Relaxed structures from a DFT study of the gas-phase oxidative addition Rh(C2H4)Cp + CH3OH → RhH(C2H4)(CH3O)Cp

They can include metastable forms and fragments. Learned potentials proposed many of the starting structures.

A free molecule (8 C, 13 H, 1 O and 1 Rh atoms, singlet), relaxed in ωB97X-D3(BJ):
23
pbc="F F F"
Rh -0.158 0.127 0.146
C 0.706 0.753 2.006
H 0.554 -0.034 2.75
H 1.738 1.024 1.771
C -0.333 1.628 1.685
H -0.095 2.598 1.243
H -1.306 1.549 2.179
C 1.374 1.464 -1.903
H 0.546 2.159 -2.16
H 2.324 1.964 -2.177
H 1.27 0.579 -2.569
O 1.416 1.136 -0.549
C -1.844 -1.194 -0.329
H -2.858 -0.814 -0.445
C -1.257 -1.656 0.878
H -1.749 -1.699 1.85
C 0.08 -2.114 0.586
H 0.783 -2.541 1.299
C 0.32 -1.885 -0.784
H 1.262 -2.059 -1.304
C -0.85 -1.287 -1.363
H -0.983 -1.026 -2.412
H -0.941 1.328 -0.399

The reactants' complex (8 C, 13 H, 1 O and 1 Rh atoms, singlet), relaxed in ωB97X-D3(BJ):
23
pbc="F F F"
Rh -0.04 0.285 -0.087
C -1.707 -0.492 -1.028
H -2.645 -0.268 -0.508
H -1.617 -1.55 -1.312
C -1.092 0.511 -1.848
H -1.561 1.496 -1.952
H -0.542 0.212 -2.754
C 1.441 1.474 1.176
H 2.507 1.563 0.966
C 0.831 0.449 2.006
H 1.37 -0.341 2.529
C -0.555 0.681 2.055
H -1.292 0.104 2.611
C -0.832 1.787 1.165
H -1.811 2.24 1.003
C 0.431 2.332 0.713
H 0.562 3.208 0.08
C 1.128 -2.551 -0.543
H 1.744 -3.246 -1.137
H 1.543 -2.47 0.469
H 0.093 -2.919 -0.476
O 1.174 -1.236 -1.106
H 0.871 -1.267 -2.022
